Relaxed structures: Pnma BeAl2O4(100) on C2/c CaAl4O7(100)

2 cells of BeAl2O4(100) on 1 of CaAl4O7(100), with [010] along [001]; the film is strained by +0.4% and −0.4% in the plane and +0.1% along its normal. The learned potential PET-MAD placed the film on the substrate, for up to three pairs of terminations. DFT then relaxed up to 6 Å on each side of the interface, with the rest of the substrate held and the rest of the film rigid, and the same atoms of each slab alone.

The interface (56 Al, 16 Be, 6 Ca and 106 O atoms), relaxed in r2SCAN+rVV10:
184
Lattice="5.441 0 0 0 8.8619 0 0 0 50.4" pbc="T T F"
O 3.194 8.642 6.974
Ca 4.058 6.538 7.388
O 3.003 4.479 7.794
O 4.976 2.255 7.86
Al 4.218 0.773 8.046
O 0.117 5.064 8.025
Al 1.886 8.493 8.236
Al 4.449 3.763 8.447
Al 1.705 5.212 8.652
O 2.229 6.866 8.663
O 0.091 8.486 8.694
O 2.783 0.875 9.131
O 4.25 3.864 10.286
O 1.527 4.707 10.338
Al 0.106 8.076 10.582
Al 2.832 0.796 10.868
O 4.891 6.548 11.084
Al 5.406 4.893 11.192
O 4.463 0.391 11.302
Al 2.738 3.845 11.265
O 1.686 8.389 11.268
O 2.262 2.237 11.585
Ca 0.402 1.705 12.72
O 0.402 4.14 12.72
O 3.123 4.722 12.72
Ca 3.123 7.157 12.72
O 1.822 0.466 14.131
O 4.542 8.396 14.131
O 4.116 2.263 14.18
Al 3.604 3.909 14.197
Al 0.884 4.953 14.197
O 1.395 6.599 14.18
Al 3.436 0.766 14.725
Al 0.715 8.095 14.725
O 2.036 3.926 15.088
O 4.756 4.936 15.088
O 3.329 0.505 16.494
O 0.608 8.357 16.494
Al 1.929 3.664 16.857
Al 4.649 5.197 16.857
Al 1.76 0.522 17.385
O 1.249 2.168 17.402
O 3.97 6.694 17.402
Al 4.481 8.34 17.385
O 3.543 3.965 17.451
O 0.822 4.897 17.451
O 4.962 0.291 18.863
Ca 4.962 2.726 18.863
Ca 2.242 6.136 18.863
O 2.242 8.571 18.863
O 3.071 2.211 19.946
O 0.823 4.037 20.241
Al 2.718 0.575 20.297
O 3.593 4.929 20.369
O 0.426 6.726 20.394
Al 0.03 8.412 20.4
Al 2.45 3.621 20.664
Al 5.212 5.236 20.972
O 1.271 0.451 21.341
O 3.948 8.713 21.299
O 2.417 3.599 22.394
O 5.114 4.774 22.839
O 3.104 6.596 22.901
Al 3.729 8.175 22.98
Al 3.294 4.943 23.119
Al 1.018 0.585 23.159
O 0.321 2.081 23.516
Al 0.972 3.612 23.474
O 5.369 8.156 23.503
O 2.57 0.212 24.026
O 2.064 4.742 24.46
Ca 0.232 6.435 24.825
Al 2.659 8.67 25.821
Al 2.53 4.127 26.063
O 4.003 3.304 26.235
O 4.053 7.667 26.167
O 1.134 3.209 26.307
O 1.254 7.722 26.263
Be 5.3 3.961 26.891
O 5.351 5.54 26.946
Be 5.335 8.446 26.867
O 5.298 1.076 27.031
O 2.606 0.994 27.116
O 2.602 5.455 27.179
Al 3.989 2.082 27.73
Al 1.178 2.056 27.755
Al 1.227 6.527 27.818
Al 3.999 6.516 27.765
O 5.296 3.23 28.418
O 5.322 7.649 28.391
O 2.591 3.042 28.605
O 2.618 7.482 28.622
Be 2.607 0.179 28.695
Be 2.607 4.598 28.746
O 1.334 0.95 29.319
O 3.863 0.959 29.325
O 1.332 5.391 29.337
O 3.884 5.393 29.325
Al 5.32 4.318 29.916
Al 5.317 8.773 29.905
Al 2.609 2.115 30.329
Al 2.614 6.562 30.35
O 1.161 3.175 30.939
O 4.049 3.179 30.938
O 1.161 7.606 30.939
O 4.049 7.61 30.938
O 5.33 0.828 31.627
Be 5.334 2.395 31.603
O 5.33 5.259 31.627
Be 5.334 6.826 31.603
O 2.61 1.032 31.845
O 2.61 5.463 31.845
Al 1.248 4.314 32.474
Al 3.968 4.314 32.474
Al 1.248 8.745 32.474
Al 3.968 8.745 32.474
O 5.324 3.165 33.102
O 5.324 7.596 33.102
Be 2.599 1.802 33.343
O 2.605 3.368 33.321
Be 2.599 6.233 33.343
O 2.605 7.799 33.321
O 1.33 1.023 34.008
O 3.883 1.018 34.008
O 3.883 5.449 34.008
O 1.33 5.454 34.008
Al 5.328 2.079 34.61
Al 5.328 6.51 34.61
Al 2.606 4.294 35.033
Al 2.606 8.725 35.033
O 1.164 3.235 35.635
O 4.053 3.239 35.633
O 1.164 7.666 35.635
O 4.053 7.67 35.633
O 5.324 1.153 36.321
Be 5.319 4.018 36.299
O 5.324 5.584 36.321
Be 5.319 8.449 36.299
O 2.601 0.95 36.541
O 2.601 5.381 36.541
Al 1.246 2.1 37.169
Al 3.967 2.098 37.168
Al 1.246 6.531 37.169
Al 3.967 6.529 37.168
O 5.33 3.248 37.799
O 5.33 7.679 37.799
Be 2.612 0.18 38.041
O 2.61 3.044 38.016
Be 2.612 4.611 38.041
O 2.61 7.475 38.016
O 1.329 0.966 38.705
O 3.882 0.96 38.703
O 1.329 5.397 38.705
O 3.882 5.391 38.703
Al 5.329 4.34 39.299
Al 5.329 8.771 39.299
Al 2.606 2.11 39.74
Al 2.606 6.541 39.74
O 1.149 3.181 40.29
O 4.067 3.178 40.29
O 1.149 7.612 40.29
O 4.067 7.609 40.29
Be 5.328 2.389 40.844
Be 5.328 6.82 40.844
O 5.327 0.846 41.069
O 5.327 5.277 41.069
O 2.607 0.988 41.22
O 2.607 5.419 41.22
Al 1.313 4.273 41.881
Al 3.902 4.271 41.88
Al 1.313 8.704 41.881
Al 3.902 8.702 41.88
O 5.328 3.246 42.491
O 5.328 7.677 42.491
O 2.607 3.258 42.589
O 2.607 7.689 42.589
Be 2.607 1.754 42.846
Be 2.607 6.186 42.846
O 1.332 0.998 43.423
O 3.882 0.998 43.423
Al 5.327 1.821 43.411
O 1.332 5.429 43.423
O 3.882 5.429 43.423
Al 5.327 6.252 43.411

The strained slab of Pnma BeAl2O4(100) alone (32 Al, 16 Be and 64 O atoms), relaxed in r2SCAN+rVV10:
112
Lattice="5.441 0 0 0 8.8619 0 0 0 30.24" pbc="T T F"
O 1.161 3.205 6.517
O 4.045 3.205 6.517
Al 2.602 4.029 6.527
O 1.161 7.636 6.517
O 4.045 7.636 6.517
Al 2.602 8.46 6.527
Be 5.323 3.962 7.086
Be 5.323 8.393 7.086
O 5.323 1.034 7.346
O 5.323 5.465 7.346
O 2.603 1.02 7.452
O 2.603 5.451 7.452
Al 1.177 2.047 8.054
Al 4.029 2.047 8.053
Al 1.176 6.478 8.054
Al 4.029 6.478 8.053
O 5.323 3.192 8.716
O 5.323 7.622 8.716
O 2.603 3.052 8.871
O 2.603 7.483 8.871
Be 2.603 0.164 9.093
Be 2.603 4.596 9.093
O 1.341 0.953 9.648
O 3.865 0.954 9.647
O 1.341 5.384 9.648
O 3.865 5.385 9.647
Al 5.323 4.314 10.197
Al 5.323 8.745 10.197
Al 2.605 2.115 10.643
Al 2.605 6.546 10.643
O 1.158 3.166 11.238
O 4.046 3.171 11.238
O 1.158 7.597 11.238
O 4.046 7.602 11.238
O 5.326 0.819 11.927
Be 5.331 2.386 11.902
O 5.326 5.25 11.927
Be 5.331 6.817 11.902
O 2.607 1.023 12.144
O 2.607 5.454 12.144
Al 1.244 4.305 12.774
Al 3.964 4.305 12.774
Al 1.244 8.736 12.774
Al 3.964 8.736 12.774
O 5.32 3.157 13.402
O 5.32 7.588 13.402
Be 2.595 1.793 13.643
O 2.601 3.359 13.621
Be 2.595 6.224 13.643
O 2.601 7.79 13.621
O 1.327 1.014 14.307
O 3.88 1.009 14.308
O 1.327 5.445 14.307
O 3.88 5.44 14.308
Al 5.324 2.07 14.91
Al 5.324 6.501 14.91
Al 2.603 4.285 15.333
Al 2.603 8.716 15.333
O 1.161 3.226 15.934
O 4.049 3.23 15.932
O 1.161 7.657 15.934
O 4.049 7.661 15.932
O 5.321 1.144 16.62
Be 5.316 4.009 16.599
O 5.321 5.575 16.62
Be 5.316 8.44 16.599
O 2.598 0.942 16.84
O 2.598 5.373 16.84
Al 1.243 2.091 17.469
Al 3.964 2.09 17.467
Al 1.243 6.522 17.469
Al 3.964 6.521 17.467
O 5.326 3.239 18.098
O 5.326 7.67 18.098
Be 2.609 0.171 18.34
O 2.607 3.036 18.316
Be 2.609 4.602 18.34
O 2.607 7.467 18.316
O 1.325 0.957 19.004
O 3.878 0.951 19.003
O 1.325 5.388 19.004
O 3.878 5.382 19.003
Al 5.325 4.332 19.598
Al 5.325 8.763 19.598
Al 2.602 2.101 20.039
Al 2.602 6.532 20.039
O 1.145 3.172 20.59
O 4.063 3.169 20.589
O 1.145 7.603 20.59
O 4.063 7.6 20.589
Be 5.325 2.38 21.143
Be 5.325 6.811 21.143
O 5.324 0.837 21.369
O 5.324 5.268 21.369
O 2.604 0.979 21.52
O 2.604 5.41 21.52
Al 1.31 4.264 22.18
Al 3.899 4.263 22.179
Al 1.31 8.695 22.18
Al 3.899 8.694 22.179
O 5.325 3.238 22.79
O 5.325 7.669 22.79
O 2.604 3.25 22.888
O 2.604 7.681 22.888
Be 2.603 1.746 23.145
Be 2.603 6.177 23.145
O 1.329 0.989 23.723
O 3.878 0.989 23.723
Al 5.324 1.812 23.711
O 1.329 5.42 23.723
O 3.878 5.42 23.723
Al 5.324 6.243 23.711
